Relaxed structures from a DFT study of interstitial C near the interface of SiO2 on 4H-SiC(1-100)

They can include metastable forms and reference structures, such as a clean host or a free molecule. Learned potentials proposed many of the starting structures, and made any amorphous part.

A periodic cell (C81H4O69Si112, charge -4), relaxed in r2SCAN:
266
Lattice="12.3112 0 0 0 10.0772 0 -0.1149 0.7693 25.09" pbc="T T T"
Si 4.484 5.306 0.214
Si 7.56 5.281 0.187
C 1.414 7.202 0.221
C 4.534 7.202 0.217
H 2.988 10.039 0.183
Si 10.662 5.176 0.319
Si 1.417 5.313 0.309
C 10.589 7.066 0.289
C 7.587 7.06 0.392
Si 6.038 2.715 1.139
Si 2.969 2.806 1.137
C 6.013 4.587 1.059
C 9.095 4.568 1.127
Si 6.116 7.749 1.127
Si 2.988 7.779 1.141
Si 12.164 7.779 1.116
Si 9.118 2.731 1.217
Si 12.223 2.681 1.157
C 12.229 4.571 1.163
C 2.965 4.697 1.196
Si 9.048 7.741 1.153
C 2.977 9.651 1.21
C 6.1 9.661 1.204
C 9.128 9.665 1.194
C 12.163 9.661 1.185
Si 1.429 0.215 2.04
Si 4.534 0.218 2.04
C 1.458 2.113 2.03
C 4.488 2.12 2.016
Si 7.604 0.207 2.1
Si 10.648 0.202 2.095
C 7.575 2.11 2.074
C 10.679 2.104 2.072
Si 12.211 5.231 2.94
Si 6.047 5.254 2.882
Si 9.115 5.255 2.904
C 6.034 7.146 2.947
C 12.201 7.132 2.906
C 2.975 7.164 2.936
Si 2.979 5.277 2.96
C 9.145 7.145 2.965
Si 1.446 2.736 3.82
Si 4.508 2.737 3.807
Si 7.591 2.737 3.829
Si 10.677 2.734 3.833
C 1.441 4.626 3.847
C 4.519 4.625 3.82
C 7.585 4.622 3.808
C 10.665 4.62 3.821
Si 1.432 7.772 3.816
Si 4.522 7.776 3.831
Si 7.593 7.752 3.829
Si 10.672 7.757 3.831
C 1.43 9.663 3.82
C 4.522 9.668 3.826
C 7.606 9.649 3.86
C 10.673 9.649 3.853
Si 2.98 0.212 4.709
Si 6.062 0.209 4.718
Si 9.141 0.206 4.738
Si 12.21 0.213 4.72
C 2.976 2.11 4.707
C 6.052 2.107 4.698
C 9.139 2.107 4.722
C 12.216 2.112 4.713
Si 1.446 5.256 5.627
Si 4.528 5.256 5.601
Si 7.603 5.254 5.595
Si 10.682 5.255 5.602
C 7.609 7.144 5.615
C 10.694 7.145 5.61
C 1.448 7.151 5.609
C 4.526 7.151 5.613
Si 2.982 2.735 6.484
Si 6.065 2.729 6.47
Si 9.151 2.732 6.5
Si 12.216 2.74 6.491
C 2.993 4.627 6.511
C 6.065 4.619 6.479
C 9.151 4.621 6.491
C 12.213 4.627 6.511
Si 2.998 7.773 6.513
Si 6.073 7.767 6.509
Si 9.156 7.766 6.502
Si 12.221 7.771 6.51
C 2.982 9.663 6.484
C 6.075 9.656 6.487
C 9.157 9.657 6.505
C 12.216 9.662 6.486
C 4.531 2.099 7.332
C 1.433 2.121 7.363
C 7.608 2.102 7.36
C 10.693 2.116 7.403
Si 1.436 10.299 7.37
Si 4.535 10.275 7.367
Si 7.617 10.282 7.382
Si 10.693 10.291 7.403
Si 3.009 5.263 8.31
Si 6.072 5.254 8.259
Si 9.166 5.255 8.28
Si 12.223 5.265 8.306
C 6.089 7.145 8.283
C 9.176 7.146 8.273
C 3.016 7.154 8.295
C 12.229 7.152 8.287
Si 4.541 2.733 9.093
Si 7.608 2.725 9.138
Si 1.436 2.751 9.145
C 7.613 4.613 9.107
C 4.546 9.636 9.125
C 1.427 9.673 9.12
C 7.637 9.651 9.147
Si 10.706 2.744 9.201
C 1.45 4.646 9.186
C 4.565 4.615 9.181
C 10.689 4.634 9.226
Si 4.559 7.747 9.241
Si 1.465 7.792 9.166
Si 7.643 7.762 9.171
Si 10.701 7.772 9.208
C 10.707 9.666 9.175
C 2.994 2.092 9.895
C 6.058 2.082 9.963
C 9.149 2.1 10.026
Si 2.986 10.281 9.962
Si 6.081 10.274 10.011
C 12.249 2.138 10.117
Si 9.171 10.292 10.058
Si 12.234 10.309 10.099
Si 7.622 5.241 10.864
C 7.715 7.134 10.942
C 1.459 7.245 10.927
Si 4.634 5.22 11.022
Si 1.505 5.324 10.975
Si 10.708 5.295 11.046
C 4.73 7.067 10.991
C 10.708 7.178 11.004
Si 2.983 2.654 11.636
C 2.894 9.623 11.634
Si 5.989 2.62 11.748
C 6.158 9.667 11.75
Si 9.162 2.699 11.801
C 3.024 4.569 11.786
C 9.105 4.571 11.781
Si 6.223 7.812 11.839
C 9.186 9.714 11.846
C 6.185 4.511 11.874
C -0.044 4.68 11.947
Si -0.013 7.841 11.857
Si 9.203 7.831 11.866
C 12.178 9.692 11.877
Si -0.039 2.773 11.955
C 2.188 8.171 11.985
C 4.444 1.958 12.553
C 7.564 2.108 12.644
Si 3.812 7.701 12.572
C 1.542 2.005 12.678
C 10.681 2.128 12.731
Si 4.522 9.951 12.676
Si 1.51 10.119 12.68
Si 7.614 10.325 12.681
Si 10.715 10.336 12.797
O 8.672 4.946 13.156
O 12.16 7.116 13.336
Si 7.125 4.438 13.516
O 6.552 7.451 13.451
O 9.104 7.581 13.514
Si 3.107 5.119 13.557
Si 0.122 5.543 13.614
O 3.962 6.463 13.642
H 10.602 2.533 13.748
O 7.291 2.832 13.903
O 2.07 2.473 13.983
Si 3.738 2.509 14.132
H 4.748 10.021 14.147
O 1.627 5.34 14.179
O 7.666 9.709 14.204
Si 7.772 8.081 14.331
O 1.836 9.822 14.285
O 4.009 4.096 14.431
O 10.852 9.886 14.39
O 11.457 5.088 14.828
O 6.679 5.127 14.874
O 4.183 1.859 15.534
Si 1.872 9.04 15.696
O 2.881 7.757 15.829
O 7.762 7.773 15.924
O 0.34 8.546 15.938
Si 11.269 9.391 15.876
O 11.119 3.041 16.395
Si 11.402 4.638 16.369
Si 6.163 5.128 16.391
O 5.163 6.394 16.507
O 10.102 8.536 16.563
O 11.523 0.559 16.877
Si 4.252 2.77 16.873
O 5.543 3.716 16.888
Si 4.111 7.546 16.895
O 2.356 10.07 16.87
O 3.018 3.813 17.038
O 10.177 5.354 17.121
O 4.742 9.059 17.097
O 0.51 4.877 17.16
Si 8.641 8.297 17.214
O 7.477 5.195 17.298
Si 11.767 2.007 17.457
O 1.016 2.366 17.69
Si 1.619 3.869 17.811
Si 3.705 10.144 17.792
O 8.016 9.638 17.903
O 4.249 1.59 17.99
Si 8.852 5.484 18.048
O 8.769 7.1 18.336
O 3.517 7.143 18.351
O 11.117 2.246 18.912
O 8.958 4.371 19.233
O 1.952 4.268 19.339
O 3.408 9.598 19.285
Si 8.25 10.176 19.459
O 9.859 9.813 19.556
O 8.083 1.761 19.704
Si 3.757 8.047 19.706
O 0.008 8.38 19.982
O 5.243 7.919 20.22
Si 8.652 3.193 20.349
O 7.244 9.351 20.392
Si 11.395 2.212 20.511
Si 11.092 9.356 20.507
O 2.539 7.578 20.677
Si 1.32 4.408 20.819
O 0.6 5.861 20.898
O 11.771 0.699 20.956
O 0.255 3.207 20.997
Si 0.958 7.453 20.961
O 10.012 2.755 21.13
O 6.92 6.433 21.224
Si 6.573 8.078 21.359
O 7.804 3.984 21.5
O 10.411 8.48 21.621
O 2.493 4.187 21.943
Si 7.821 5.492 22.183
O 9.318 6.176 22.268
O 0.683 7.959 22.473
O 7.919 8.344 22.472
Si 9.395 7.784 22.645
O 5.463 8.247 22.598
O 2.929 9.026 23.183
Si 2.726 4.543 23.506
Si 1.39 8.821 23.633
O 7.34 5.406 23.744
Si 4.484 8.894 23.65
O 0.706 10.32 23.685
O 4.06 5.451 23.786
O 4.945 10.477 23.75
O 7.598 0.875 23.885
O 10.434 0.879 23.875
O 1.416 5.435 23.896
H 10.653 5.481 24.019
O 10.277 8.172 23.982
Si 6.129 1.092 24.593
Si 11.916 1.056 24.561
Si 9.014 1.197 24.619
O 2.812 3.286 24.574
O 5.906 2.709 24.767
O 12.155 2.678 24.763
O 9.028 2.825 24.819

A periodic cell (C81H4O69Si112, charge -2), relaxed in r2SCAN:
266
Lattice="12.3112 0 0 0 10.0772 0 -0.1149 0.7693 25.09" pbc="T T T"
C 4.614 7.2 0.147
Si 7.634 5.169 0.177
Si 4.538 5.285 0.172
C 7.769 7.076 0.192
C 1.497 7.191 0.234
H 3.042 10.037 0.169
Si 1.486 5.3 0.313
Si 10.756 5.15 0.35
C 10.75 7.043 0.368
C 6.085 4.583 1.042
Si 6.104 2.699 1.137
Si 3.035 2.79 1.123
C 9.159 4.548 1.122
Si 3.064 7.77 1.131
Si 6.173 7.779 1.052
Si 9.191 2.704 1.226
Si 12.301 2.658 1.159
C -0.004 4.544 1.169
C 3.043 4.684 1.178
Si 9.219 7.764 1.195
Si 12.287 7.768 1.184
C 3.05 9.638 1.193
C 12.24 9.646 1.19
C 6.175 9.662 1.156
C 9.198 9.66 1.176
Si 1.506 0.202 2.045
Si 4.599 0.211 2.025
C 1.535 2.095 2.024
C 4.559 2.11 1.998
Si 7.671 0.197 2.095
Si 10.729 0.194 2.1
C 7.64 2.094 2.066
C 10.748 2.089 2.067
C 6.159 7.125 2.842
Si 6.119 5.225 2.875
Si 9.185 5.22 2.918
Si 3.052 5.258 2.948
C 3.061 7.146 2.909
C 9.21 7.117 2.938
C 12.289 7.11 2.935
Si 12.288 5.209 2.951
Si 1.518 2.715 3.819
Si 4.576 2.718 3.8
Si 7.656 2.715 3.835
Si 10.746 2.712 3.838
C 1.517 4.604 3.832
C 4.594 4.608 3.796
C 7.65 4.603 3.799
C 10.731 4.599 3.81
Si 7.67 7.743 3.818
Si 10.748 7.74 3.836
Si 1.517 7.754 3.825
Si 4.613 7.76 3.78
C 1.504 9.643 3.816
C 4.601 9.649 3.798
C 7.673 9.633 3.845
C 10.738 9.63 3.849
Si 3.051 0.193 4.704
Si 6.127 0.195 4.717
Si 9.208 0.19 4.744
Si 12.283 0.192 4.729
C 3.05 2.088 4.69
C 6.116 2.09 4.689
C 9.204 2.089 4.716
C 12.284 2.09 4.702
C 4.612 7.132 5.548
Si 1.51 5.233 5.62
Si 4.591 5.235 5.585
Si 7.661 5.236 5.597
Si 10.741 5.234 5.603
C 1.513 7.128 5.591
C 7.672 7.128 5.589
C 10.741 7.124 5.593
Si -0.03 2.717 6.49
Si 3.042 2.714 6.475
Si 6.121 2.715 6.471
Si 9.212 2.718 6.504
C 3.058 4.601 6.481
C 6.121 4.602 6.465
C 9.206 4.607 6.483
C 12.27 4.604 6.489
Si 3.071 7.746 6.466
Si 12.274 7.747 6.498
Si 6.134 7.753 6.484
Si 9.214 7.752 6.506
C 3.048 9.637 6.47
C 6.131 9.642 6.481
C 9.214 9.643 6.507
C 12.276 9.636 6.491
C 1.498 2.073 7.338
C 4.587 2.086 7.329
C 7.663 2.093 7.356
C 10.752 2.1 7.398
Si 1.503 10.268 7.382
Si 4.583 10.265 7.369
Si 7.67 10.275 7.385
Si 10.754 10.275 7.413
Si 6.113 5.241 8.25
C 3.075 7.126 8.21
C 6.142 7.131 8.245
Si -0.031 5.233 8.298
Si 3.043 5.233 8.292
Si 9.216 5.245 8.28
C 9.221 7.137 8.28
C 12.264 7.129 8.256
Si 1.486 2.687 9.123
Si 4.58 2.72 9.096
Si 7.658 2.725 9.136
C 1.498 4.542 9.117
C 7.655 4.612 9.099
Si 1.525 7.759 9.11
C 4.589 9.619 9.125
Si 10.76 2.733 9.203
C 4.602 4.609 9.173
C 10.732 4.627 9.216
Si 4.6 7.729 9.173
Si 7.675 7.761 9.16
Si 10.759 7.759 9.221
C 1.487 9.649 9.154
C 7.676 9.649 9.15
C 10.749 9.648 9.187
C 3.049 2.044 9.917
C 6.104 2.084 9.965
C 9.193 2.101 10.024
Si 3.052 10.214 10.033
Si 6.116 10.273 10.006
C -0.019 2.097 10.111
Si -0.039 10.267 10.12
Si 9.212 10.294 10.063
C 1.794 6.99 10.668
Si 1.539 5.241 10.912
Si 7.649 5.26 10.853
C 4.7 7.13 10.946
C 7.691 7.157 10.939
Si 4.635 5.254 11.013
Si 10.753 5.29 11.048
C 10.725 7.186 11.033
Si 3.03 2.71 11.622
Si 6.052 2.693 11.726
Si 9.2 2.727 11.797
C 3.053 4.569 11.788
C 9.127 4.596 11.772
Si 6.171 7.808 11.831
C 3.065 9.57 11.801
C 6.133 9.69 11.769
Si -0.02 2.799 11.932
C 6.212 4.563 11.859
C -0.018 4.672 11.904
Si 3.094 7.649 11.922
Si 9.169 7.841 11.879
C 9.207 9.731 11.857
C 12.224 9.694 11.943
C 1.364 7.117 12.163
Si 12.087 7.84 12.194
C 1.595 2.055 12.644
C 4.509 2.088 12.603
C 7.597 2.14 12.636
Si 4.571 10.278 12.649
C 10.711 2.161 12.732
Si 1.557 10.219 12.69
Si 7.63 10.354 12.681
Si 10.73 10.387 12.822
O 8.695 4.976 13.149
O 3.732 6.838 13.311
Si 7.151 4.474 13.511
Si 3.022 5.391 13.492
O 6.393 7.517 13.463
O 8.952 7.605 13.511
Si 0.175 5.673 13.558
O 11.641 7.128 13.637
H 10.645 2.603 13.735
O 7.311 2.864 13.892
O 2.094 2.535 13.952
Si 3.735 2.777 14.126
H 4.626 9.816 14.054
O 7.593 9.755 14.208
O 1.615 5.391 14.306
Si 7.643 8.122 14.331
O 1.72 9.79 14.253
O 3.99 4.374 14.38
O 10.805 9.929 14.41
O 11.526 4.905 14.723
O 6.655 5.15 14.863
O 4.155 2.045 15.495
O 2.807 7.783 15.73
Si 1.767 9.035 15.664
O 7.636 7.821 15.929
Si 11.191 9.42 15.897
O 0.25 8.548 15.973
Si 11.358 4.631 16.275
Si 6.101 5.161 16.367
O 11.009 3.05 16.471
O 5.078 6.417 16.483
O 9.962 8.655 16.588
Si 3.991 7.545 16.814
O 2.284 10.107 16.787
O 11.501 0.571 16.899
Si 4.187 2.837 16.9
O 5.481 3.778 16.936
O 10.11 5.411 16.973
O 2.952 3.859 17.117
O 4.639 9.037 17.112
O 0.416 4.904 17.161
Si 8.517 8.331 17.218
O 7.403 5.253 17.286
Si 11.699 2.019 17.492
O 0.941 2.405 17.739
Si 3.603 10.166 17.73
Si 1.518 3.919 17.833
O 4.191 1.586 17.949
Si 8.826 5.508 17.947
O 7.792 9.617 17.961
O 3.242 7.127 18.206
O 8.714 7.115 18.314
O 11.043 2.166 18.962
O 8.941 4.356 19.121
O 3.213 9.612 19.213
O 1.799 4.331 19.378
Si 3.345 8.026 19.546
Si 8.034 10.205 19.481
O 9.609 9.804 19.617
O 7.908 1.791 19.762
O 4.828 7.768 20.136
Si 8.584 3.258 20.288
O 11.713 8.174 20.343
O 2.104 7.614 20.478
O 7.024 9.327 20.467
Si 11.287 2.175 20.555
Si 10.688 9.387 20.739
Si 1.209 4.348 20.873
O 11.547 0.652 21.064
O 9.903 2.796 21.12
O 0.201 3.096 21.058
O 0.397 5.75 21.068
Si 0.627 7.356 21.067
Si 6.117 8.078 21.055
O 6.946 6.691 21.235
O 7.793 4.197 21.399
O 2.449 4.158 21.939
O 9.686 8.982 21.934
Si 7.815 5.654 22.144
O 9.255 6.432 22.334
O 5.49 8.354 22.516
O 0.625 7.912 22.573
Si 9.384 7.897 23.059
O 2.94 8.978 23.112
Si 2.749 4.519 23.488
Si 1.411 8.802 23.648
Si 4.479 8.936 23.611
O 4.101 5.429 23.746
O 7.328 5.471 23.696
O 0.773 10.316 23.684
O 4.972 10.503 23.733
O 7.651 0.904 23.855
O 10.498 0.877 23.887
O 1.463 5.433 23.899
O 8.003 8.245 23.886
H 10.698 5.506 24.028
O 10.658 8.132 24.038
Si 11.986 1.046 24.567
Si 6.177 1.123 24.557
Si 9.074 1.212 24.603
O 2.864 3.27 24.559
O 5.967 2.734 24.742
O -0.091 2.666 24.762
O 9.082 2.834 24.81

A periodic cell (C81H4O69Si112, charge -1, net moment 1 μB), relaxed in r2SCAN:
266
Lattice="12.3112 0 0 0 10.0772 0 -0.1149 0.7693 25.09" pbc="T T T"
C 4.609 7.207 0.147
Si 7.626 5.179 0.187
Si 4.531 5.293 0.175
C 7.762 7.085 0.2
C 1.493 7.2 0.236
H 3.04 10.049 0.171
Si 1.482 5.309 0.317
Si 10.752 5.161 0.355
C 10.744 7.053 0.373
Si 6.097 2.708 1.139
Si 3.03 2.8 1.13
C 6.077 4.593 1.052
C 9.155 4.559 1.13
Si 3.06 7.782 1.13
Si 6.164 7.788 1.055
Si 9.186 2.715 1.226
Si 12.298 2.669 1.16
C 12.304 4.555 1.177
C 3.038 4.695 1.187
Si 9.213 7.776 1.197
Si 12.284 7.779 1.184
C 3.046 9.65 1.194
C 6.168 9.672 1.157
C 9.192 9.672 1.173
C 12.237 9.658 1.189
Si 1.502 0.214 2.042
Si 4.595 0.222 2.026
C 1.53 2.107 2.032
C 4.554 2.121 2.007
Si 7.665 0.207 2.09
Si 10.723 0.206 2.092
C 7.634 2.104 2.067
C 10.744 2.1 2.069
Si 6.111 5.237 2.881
Si 9.181 5.232 2.921
C 6.148 7.136 2.853
C 9.205 7.129 2.946
C 12.289 7.124 2.942
C 3.057 7.16 2.917
Si 12.286 5.222 2.954
Si 3.048 5.272 2.954
Si 1.514 2.73 3.821
Si 4.572 2.731 3.806
Si 7.651 2.726 3.832
Si 10.741 2.725 3.835
C 1.514 4.62 3.845
C 4.587 4.622 3.81
C 7.645 4.614 3.804
C 10.729 4.613 3.817
Si 1.517 7.77 3.83
Si 4.604 7.773 3.792
Si 7.661 7.755 3.818
Si 10.747 7.754 3.834
C 7.666 9.644 3.844
C 10.732 9.643 3.843
C 1.501 9.658 3.818
C 4.596 9.662 3.804
Si 3.049 0.207 4.704
Si 6.123 0.206 4.716
Si 9.201 0.203 4.733
Si 12.274 0.209 4.714
C 3.044 2.105 4.702
C 6.113 2.101 4.694
C 9.199 2.101 4.715
C 12.279 2.107 4.707
Si 7.657 5.247 5.596
Si 10.737 5.249 5.604
Si 1.509 5.252 5.628
Si 4.59 5.251 5.597
C 1.517 7.146 5.611
C 4.599 7.147 5.579
C 7.663 7.139 5.593
C 10.745 7.139 5.599
Si 3.042 2.732 6.482
Si 6.121 2.724 6.47
Si 9.204 2.726 6.498
Si 12.271 2.737 6.487
C 3.054 4.624 6.506
C 6.121 4.614 6.474
C 9.204 4.615 6.484
C 12.269 4.624 6.504
Si 3.064 7.769 6.504
Si 6.129 7.765 6.498
Si 9.207 7.764 6.489
Si 12.277 7.769 6.497
C 3.042 9.659 6.477
C 6.128 9.651 6.482
C 9.208 9.653 6.497
C 12.268 9.658 6.476
C 4.586 2.095 7.33
C 1.488 2.121 7.356
C 7.661 2.098 7.357
C 10.746 2.113 7.396
Si 1.488 10.3 7.354
Si 4.587 10.273 7.37
Si 7.667 10.28 7.378
Si 10.744 10.29 7.393
Si 6.12 5.249 8.256
Si 9.209 5.249 8.273
Si 3.06 5.257 8.306
Si 12.267 5.26 8.299
C 3.066 7.15 8.295
C 6.136 7.141 8.27
C 9.217 7.14 8.255
C 12.267 7.148 8.272
Si 4.592 2.729 9.089
Si 7.654 2.721 9.136
Si 1.48 2.751 9.137
C 7.659 4.608 9.104
Si 1.499 7.798 9.133
C 4.584 9.631 9.137
C 7.677 9.646 9.142
C 1.466 9.674 9.103
Si 10.746 2.739 9.194
C 1.495 4.648 9.182
C 4.612 4.611 9.178
C 10.731 4.63 9.22
Si 4.613 7.742 9.237
Si 7.69 7.76 9.156
Si 10.734 7.772 9.178
C 10.746 9.662 9.167
C 3.038 2.093 9.892
C 6.104 2.077 9.963
C 9.193 2.098 10.025
Si 3.016 10.286 9.952
Si 6.124 10.273 10.011
C -0.021 2.134 10.111
Si -0.039 10.304 10.08
Si 9.207 10.291 10.05
Si 7.661 5.23 10.862
C 7.775 7.125 10.923
C 1.492 7.27 10.926
Si 4.69 5.213 11.017
Si 1.542 5.318 10.969
Si 10.733 5.281 11.037
C 4.819 7.056 10.986
C 10.728 7.166 10.977
Si 3.041 2.68 11.62
C 2.861 9.582 11.635
Si 6.034 2.613 11.748
Si 9.199 2.696 11.805
C 3.069 4.584 11.781
C 9.137 4.568 11.793
Si 6.302 7.806 11.811
Si 12.249 7.812 11.816
C 2.435 8.099 11.758
C 6.189 9.662 11.752
C 9.221 9.71 11.836
Si -0.018 2.795 11.933
C 6.223 4.501 11.873
C -0.012 4.695 11.938
Si 9.231 7.832 11.865
C 12.23 9.665 11.883
C 4.474 1.948 12.552
C 1.58 2.065 12.645
Si 3.936 7.667 12.618
C 7.603 2.104 12.652
C 10.728 2.123 12.723
Si 4.549 9.951 12.686
Si 1.504 10.26 12.657
Si 7.649 10.324 12.686
Si 10.737 10.329 12.795
O 8.697 4.945 13.165
O -0.054 7.134 13.314
O 6.586 7.435 13.425
Si 7.148 4.434 13.526
O 9.132 7.575 13.511
Si 3.135 5.101 13.563
Si 0.155 5.545 13.616
H 10.65 2.521 13.744
O 4.006 6.435 13.674
O 7.32 2.826 13.907
O 2.091 2.456 13.97
Si 3.764 2.492 14.138
O 1.656 5.32 14.178
O 7.689 9.697 14.201
O 1.744 9.768 14.199
H 4.743 10.022 14.162
Si 7.791 8.071 14.327
O 4.026 4.076 14.44
O 10.816 9.873 14.379
O 11.468 5.107 14.814
O 6.645 5.112 14.872
O 4.146 1.843 15.555
Si 1.773 9.026 15.63
O 2.812 7.769 15.689
O 7.726 7.765 15.919
O 0.253 8.528 15.922
Si 11.203 9.416 15.885
O 11.063 3.079 16.432
Si 11.364 4.671 16.362
Si 6.089 5.111 16.377
O 5.057 6.361 16.501
O 9.998 8.657 16.623
O 11.535 0.597 16.83
Si 3.977 7.508 16.806
O 2.273 10.081 16.77
Si 4.192 2.757 16.899
O 5.489 3.699 16.902
O 2.965 3.803 17.093
O 10.114 5.406 17.065
O 4.622 8.998 17.114
O 0.464 4.913 17.166
Si 8.542 8.319 17.236
O 7.388 5.229 17.3
Si 11.71 2.025 17.475
Si 3.587 10.129 17.733
O 0.942 2.406 17.764
Si 1.555 3.906 17.849
O 7.791 9.604 17.949
O 4.171 1.547 17.995
Si 8.791 5.497 17.999
O 3.2 7.095 18.182
O 8.696 7.107 18.342
O 11.011 2.153 18.925
O 8.902 4.34 19.154
O 3.175 9.565 19.204
O 1.837 4.337 19.383
Si 3.322 7.981 19.536
Si 8.02 10.181 19.482
O 9.596 9.775 19.609
O 7.894 1.765 19.78
O 4.812 7.726 20.111
Si 8.564 3.23 20.317
O 11.698 8.146 20.345
O 7.006 9.292 20.449
Si 11.281 2.155 20.523
O 2.093 7.566 20.479
Si 10.679 9.367 20.732
Si 1.211 4.334 20.871
O 0.205 3.074 21.003
Si 6.094 8.046 21.041
O 11.548 10.711 21.025
O 9.905 2.771 21.111
O 0.381 5.723 21.071
Si 0.613 7.331 21.073
O 6.925 6.661 21.236
O 7.791 4.17 21.438
O 9.679 8.984 21.937
O 2.435 4.143 21.951
Si 7.802 5.642 22.158
O 9.237 6.434 22.343
O 5.465 8.342 22.497
O 0.618 7.904 22.573
Si 9.369 7.902 23.063
O 2.931 8.982 23.111
Si 2.742 4.519 23.495
Si 1.402 8.804 23.643
Si 4.472 8.936 23.602
O 7.315 5.473 23.712
O 0.762 10.317 23.678
O 4.974 10.499 23.726
O 4.094 5.431 23.753
O 7.645 0.917 23.854
O 10.493 0.89 23.885
O 1.458 5.436 23.906
O 7.989 8.253 23.892
H 10.695 5.513 24.034
O 10.644 8.14 24.043
Si 6.17 1.13 24.554
Si 11.982 1.055 24.563
Si 9.068 1.224 24.599
O 2.859 3.274 24.571
O 5.954 2.74 24.746
O -0.092 2.674 24.765
O 9.077 2.847 24.811
